Relaxed structures: R-3 CrBr3(0001) on Fd-3m Si(110)

5 cells of CrBr3(0001) on 8 of Si(110), with [10-10] along [001]; the film is strained by −0.8% and −2.8% in the plane and +2.0% along its normal. The learned potential PET-MAD placed the film on the substrate, for up to three pairs of terminations. DFT then relaxed up to 6 Å on each side of the interface, with the rest of the substrate held and the rest of the film rigid, and the same atoms of each slab alone.

The strained slab of R-3 CrBr3(0001) alone (90 Br and 30 Cr atoms), relaxed in r2SCAN+rVV10:
120
Lattice="0 10.862 0 -15.3612 -5.431 0 0 0 28.8" pbc="T T F"
Br -13.938 -3.416 6.706
Br -10.732 -1.507 6.697
Br -4.588 -1.506 6.698
Br -13.801 0.113 6.697
Br -7.656 0.114 6.698
Br -1.512 0.114 6.697
Br -10.865 2.016 6.707
Br -4.721 2.016 6.707
Br -13.805 3.925 6.697
Br -7.66 3.925 6.697
Br -1.516 3.924 6.698
Br -10.729 5.546 6.697
Br -4.584 5.545 6.698
Br -7.793 7.447 6.706
Br -1.648 7.447 6.707
Cr -14.864 -5.218 8.16
Cr -14.864 -1.609 8.156
Cr -8.718 -1.608 8.155
Cr -11.791 0.213 8.16
Cr -5.646 0.213 8.16
Cr -11.791 3.823 8.155
Cr -5.647 3.823 8.156
Cr -8.719 5.645 8.16
Cr -2.574 5.644 8.16
Cr -2.574 9.254 8.156
Br -9.647 -3.409 9.61
Br -12.854 -1.512 9.617
Br -6.709 -1.512 9.618
Br -9.776 0.113 9.618
Br -3.632 0.113 9.619
Br -12.719 2.021 9.609
Br -6.575 2.022 9.61
Br -0.431 2.021 9.61
Br -9.782 3.92 9.617
Br -3.638 3.92 9.618
Br -12.849 5.544 9.618
Br -6.704 5.545 9.618
Br -0.559 5.544 9.619
Br -3.502 7.452 9.611
Br -0.565 9.35 9.619
Br -13.778 -3.51 12.936
Br -10.879 -1.608 12.936
Br -4.734 -1.608 12.936
Br -13.787 0.309 12.936
Br -7.642 0.309 12.936
Br -1.498 0.309 12.936
Br -10.706 1.921 12.936
Br -4.562 1.921 12.936
Br -13.951 3.823 12.936
Br -7.807 3.823 12.936
Br -1.662 3.823 12.936
Br -10.715 5.74 12.936
Br -4.57 5.74 12.936
Br -7.634 7.352 12.936
Br -1.49 7.352 12.936
Cr -14.863 -5.223 14.396
Cr -11.791 -3.413 14.404
Cr -11.791 0.208 14.396
Cr -5.646 0.208 14.396
Cr -14.863 2.018 14.404
Cr -8.719 2.018 14.404
Cr -2.574 2.018 14.404
Cr -8.719 5.639 14.396
Cr -2.574 5.639 14.396
Cr -5.646 7.449 14.404
Br -12.703 -1.598 15.864
Br -6.558 -1.598 15.864
Br -9.803 0.304 15.864
Br -3.659 0.304 15.864
Br -12.867 1.916 15.864
Br -6.722 1.916 15.864
Br -0.578 1.916 15.864
Br -9.63 3.833 15.864
Br -3.486 3.833 15.864
Br -12.875 5.735 15.864
Br -6.731 5.735 15.864
Br -0.586 5.736 15.864
Br -9.795 7.347 15.864
Br -3.65 7.347 15.864
Br -0.413 9.264 15.864
Br -13.787 -3.311 19.182
Br -10.706 -1.7 19.182
Br -13.951 0.203 19.182
Br -7.807 0.203 19.182
Br -1.662 0.203 19.182
Br -10.715 2.12 19.182
Br -4.57 2.12 19.182
Br -13.778 3.732 19.182
Br -7.634 3.731 19.182
Br -1.49 3.732 19.182
Br -10.879 5.634 19.182
Br -4.734 5.634 19.182
Br -7.642 7.551 19.182
Br -1.498 7.551 19.182
Br -4.562 9.162 19.182
Cr -11.791 -3.413 20.642
Cr -14.863 -1.603 20.65
Cr -8.719 -1.603 20.65
Cr -14.863 2.018 20.642
Cr -8.719 2.018 20.642
Cr -2.574 2.018 20.642
Cr -11.791 3.828 20.65
Cr -5.646 3.828 20.65
Cr -5.646 7.449 20.642
Cr -2.574 9.259 20.65
Br -9.803 -3.316 22.11
Br -12.867 -1.704 22.11
Br -6.722 -1.704 22.11
Br -9.63 0.213 22.11
Br -3.486 0.213 22.11
Br -12.875 2.115 22.11
Br -6.731 2.115 22.11
Br -0.586 2.115 22.11
Br -9.795 3.727 22.11
Br -3.65 3.727 22.11
Br -12.703 5.644 22.11
Br -6.558 5.644 22.11
Br -0.413 5.644 22.11
Br -3.659 7.546 22.11
Br -0.578 9.158 22.11
